Relaxed structures: C2/m TaSb2(20-1) on Fm-3m TiN(100)

4 cells of TaSb2(20-1) on 12 of TiN(100), with [1-32] along [011]; the film is strained by +2.6% and −1.4% in the plane and −0.1% along its normal. The learned potential PET-MAD placed the film on the substrate, for up to three pairs of terminations. DFT then relaxed up to 6 Å on each side of the interface, with the rest of the substrate held and the rest of the film rigid, and the same atoms of each slab alone.

The interface (72 N, 48 Sb, 24 Ta and 72 Ti atoms), relaxed in r2SCAN+rVV10:
216
Lattice="8.9787 0 0 0 11.9716 0 0 0 40.32" pbc="T T F"
N 0.001 0 6.905
N 2.994 0 6.905
N 5.987 0 6.905
N 0.001 2.993 6.905
N 2.994 2.993 6.905
N 5.987 2.993 6.905
N 0.001 5.985 6.905
N 2.994 5.985 6.905
N 5.987 5.985 6.905
N 0.001 8.978 6.905
N 2.994 8.978 6.905
N 5.987 8.978 6.905
Ti 1.496 1.494 7.087
Ti 4.489 1.494 7.087
Ti 7.482 1.494 7.087
Ti 1.496 4.487 7.087
Ti 4.489 4.487 7.087
Ti 7.482 4.487 7.087
Ti 1.496 7.48 7.087
Ti 4.489 7.48 7.087
Ti 7.482 7.48 7.087
Ti 1.496 10.473 7.087
Ti 4.489 10.473 7.087
Ti 7.482 10.473 7.087
N 1.496 1.495 9.068
N 4.489 1.495 9.068
N 7.482 1.495 9.068
Ti 2.991 2.991 9.088
Ti 5.984 2.991 9.088
Ti 8.976 2.991 9.088
N 1.496 4.488 9.068
N 4.489 4.488 9.068
N 7.482 4.488 9.068
Ti 2.991 5.984 9.088
Ti 5.984 5.984 9.088
Ti 8.976 5.984 9.088
N 1.496 7.48 9.068
N 4.489 7.48 9.068
N 7.482 7.48 9.068
Ti 2.991 8.977 9.088
Ti 5.984 8.977 9.088
Ti 8.976 8.977 9.088
N 1.496 10.473 9.068
N 4.489 10.473 9.068
N 7.482 10.473 9.068
Ti 2.991 11.97 9.088
Ti 5.984 11.97 9.088
Ti 8.976 11.97 9.088
Ti 1.494 1.496 11.168
Ti 4.487 1.496 11.168
Ti 7.48 1.496 11.168
N -0.001 2.992 11.198
N 2.992 2.992 11.198
N 5.985 2.992 11.198
Ti 1.494 4.489 11.168
Ti 4.487 4.489 11.168
Ti 7.48 4.489 11.168
N -0.001 5.984 11.198
N 2.992 5.984 11.198
N 5.985 5.984 11.198
Ti 1.494 7.482 11.168
Ti 4.487 7.482 11.168
Ti 7.48 7.482 11.168
N -0.001 8.977 11.198
N 2.992 8.977 11.198
N 5.985 8.977 11.198
Ti 1.494 10.475 11.168
Ti 4.487 10.475 11.168
Ti 7.48 10.475 11.168
N -0.001 11.97 11.198
N 2.992 11.97 11.198
N 5.985 11.97 11.198
N 1.495 1.495 13.272
N 4.488 1.494 13.272
N 7.481 1.494 13.273
Ti 0.001 2.991 13.309
Ti 2.994 2.991 13.311
Ti 5.988 2.992 13.32
N 1.497 4.488 13.274
N 4.49 4.487 13.275
N 7.484 4.488 13.274
Ti 0.001 5.985 13.316
Ti 2.992 5.986 13.32
Ti 5.988 5.985 13.312
N 1.494 7.479 13.276
N 4.489 7.481 13.276
N 7.481 7.48 13.278
Ti 2.99 8.976 13.318
Ti 5.982 8.973 13.317
Ti 8.971 8.975 13.312
N 1.492 10.473 13.275
N 4.487 10.472 13.274
N 7.478 10.472 13.275
Ti 2.989 11.968 13.312
Ti 5.981 11.969 13.309
Ti 8.976 11.97 13.319
Ti 1.503 1.496 15.391
Ti 4.48 1.487 15.393
Ti 7.483 1.493 15.394
N 0.001 2.986 15.424
N 2.997 2.99 15.42
N 5.987 2.988 15.441
Ti 1.497 4.471 15.397
Ti 4.49 4.491 15.401
Ti 7.487 4.487 15.399
N 0.004 5.981 15.444
N 2.99 5.981 15.437
N 5.991 5.979 15.436
Ti 1.485 7.494 15.402
Ti 4.492 7.468 15.402
Ti 7.482 7.474 15.406
N 2.991 8.974 15.44
N 5.977 8.974 15.446
N 8.969 8.977 15.427
Ti 1.492 10.469 15.399
Ti 4.485 10.481 15.395
Ti 7.473 10.471 15.401
N 2.986 11.965 15.428
N 5.982 11.969 15.413
N 8.974 11.967 15.443
Ti 8.974 0.005 17.461
N 1.503 1.492 17.486
N 4.483 1.484 17.486
N 7.481 1.493 17.488
Ti 0.007 2.979 17.494
Ti 3.002 2.979 17.49
Ti 5.995 2.982 17.454
N 1.508 4.461 17.482
N 4.508 4.492 17.488
N 7.505 4.47 17.485
Ti 0.029 5.969 17.494
Ti 2.994 5.981 17.463
Ti 6.008 5.974 17.502
N 4.477 7.449 17.487
N 1.496 7.505 17.474
N 7.481 7.47 17.497
Ti 2.988 8.984 17.469
Ti 5.954 8.971 17.487
Ti 8.95 8.983 17.499
N 1.472 10.463 17.493
N 4.478 10.481 17.486
N 7.453 10.483 17.478
Ti 2.978 11.966 17.493
Ti 5.972 11.969 17.486
Sb 6.021 0.252 20.322
Sb 3.667 3.193 20.313
Sb 1.436 6.178 20.296
Sb 8.309 9.235 20.325
Sb 0.06 2.7 20.404
Sb 6.767 5.692 20.428
Sb 4.635 8.7 20.385
Sb 2.396 11.693 20.381
Ta 6.333 2.962 21.322
Ta 4.088 5.928 21.314
Ta 1.956 8.927 21.316
Ta 8.671 11.941 21.324
Ta 4.186 1.184 22.385
Ta 1.902 4.186 22.387
Ta 8.659 7.183 22.366
Ta 6.456 10.169 22.366
Sb 5.906 7.405 22.941
Sb 1.437 1.43 22.97
Sb 8.139 4.422 22.956
Sb 3.7 10.396 22.96
Sb 6.912 0.954 23.376
Sb 4.63 3.95 23.378
Sb 2.396 6.937 23.373
Sb 0.192 9.927 23.372
Sb 4.322 1.33 25.345
Sb 2.077 4.323 25.345
Sb 8.811 7.316 25.345
Sb 6.566 10.309 25.345
Sb 0.821 0.858 25.663
Sb 7.555 3.85 25.663
Sb 5.31 6.843 25.663
Sb 3.066 9.836 25.663
Ta 7.05 1.087 26.296
Ta 4.806 4.08 26.296
Ta 2.561 7.073 26.296
Ta 0.316 10.066 26.296
Ta 2.567 2.308 27.445
Ta 0.322 5.301 27.445
Ta 7.056 8.294 27.445
Ta 4.812 11.287 27.445
Sb 8.801 2.528 28.078
Sb 6.556 5.521 28.078
Sb 4.312 8.514 28.078
Sb 2.067 11.506 28.078
Sb 5.294 2.065 28.399
Sb 3.049 5.058 28.399
Sb 0.805 8.05 28.399
Sb 7.539 11.043 28.399
Sb 2.711 2.432 30.347
Sb 0.466 5.425 30.347
Sb 7.2 8.418 30.347
Sb 4.955 11.411 30.347
Sb 8.178 1.966 30.764
Sb 5.934 4.959 30.764
Sb 3.689 7.952 30.764
Sb 1.444 10.945 30.764
Ta 5.428 2.194 31.308
Ta 3.183 5.187 31.308
Ta 0.938 8.18 31.308
Ta 7.672 11.173 31.308
Ta 3.24 0.442 32.377
Ta 0.995 3.435 32.377
Ta 7.729 6.428 32.377
Ta 5.485 9.421 32.377
Sb 0.47 0.633 33.229
Sb 7.204 3.626 33.229
Sb 4.96 6.619 33.229
Sb 2.715 9.612 33.229
Sb 5.875 0.155 33.47
Sb 3.63 3.148 33.47
Sb 1.386 6.141 33.47
Sb 8.12 9.134 33.47

The strained slab of C2/m TaSb2(20-1) alone (48 Sb and 24 Ta atoms), relaxed in r2SCAN+rVV10:
72
Lattice="8.9787 0 0 0 11.9716 0 0 0 26.88" pbc="T T F"
Sb 5.939 0.165 6.861
Sb 3.694 3.158 6.861
Sb 1.45 6.151 6.861
Sb 8.184 9.144 6.861
Sb 0.127 2.656 6.991
Sb 6.861 5.649 6.992
Sb 4.617 8.642 6.992
Sb 2.372 11.635 6.992
Ta 6.345 2.88 7.884
Ta 4.101 5.873 7.884
Ta 1.856 8.866 7.884
Ta 8.59 11.859 7.884
Ta 4.187 1.152 8.971
Ta 1.942 4.144 8.971
Ta 8.676 7.138 8.971
Ta 6.432 10.13 8.971
Sb 1.414 1.376 9.474
Sb 8.148 4.369 9.474
Sb 5.903 7.362 9.474
Sb 3.659 10.355 9.474
Sb 6.891 0.905 9.941
Sb 4.647 3.898 9.941
Sb 2.402 6.891 9.941
Sb 0.157 9.884 9.941
Sb 4.312 1.284 11.914
Sb 2.067 4.277 11.914
Sb 8.801 7.27 11.914
Sb 6.556 10.263 11.914
Sb 0.811 0.812 12.232
Sb 7.545 3.805 12.232
Sb 5.301 6.798 12.232
Sb 3.056 9.79 12.232
Ta 7.04 1.041 12.865
Ta 4.796 4.034 12.865
Ta 2.551 7.027 12.865
Ta 0.306 10.02 12.865
Ta 2.557 2.262 14.014
Ta 0.312 5.255 14.014
Ta 7.046 8.248 14.014
Ta 4.802 11.241 14.014
Sb 8.791 2.482 14.647
Sb 6.546 5.475 14.647
Sb 4.302 8.468 14.647
Sb 2.057 11.461 14.647
Sb 5.284 2.019 14.968
Sb 3.039 5.012 14.968
Sb 0.795 8.005 14.968
Sb 7.529 10.998 14.968
Sb 2.701 2.386 16.917
Sb 0.456 5.379 16.917
Sb 7.19 8.372 16.917
Sb 4.946 11.365 16.917
Sb 8.169 1.92 17.334
Sb 5.924 4.913 17.334
Sb 3.679 7.906 17.334
Sb 1.435 10.899 17.334
Ta 5.418 2.148 17.877
Ta 3.173 5.141 17.877
Ta 0.928 8.134 17.877
Ta 7.662 11.127 17.877
Ta 3.23 0.397 18.946
Ta 0.986 3.389 18.946
Ta 7.72 6.382 18.946
Ta 5.475 9.375 18.946
Sb 0.461 0.588 19.799
Sb 7.194 3.58 19.799
Sb 4.95 6.573 19.799
Sb 2.705 9.566 19.799
Sb 5.865 0.109 20.04
Sb 3.62 3.102 20.04
Sb 1.376 6.095 20.04
Sb 8.11 9.088 20.04
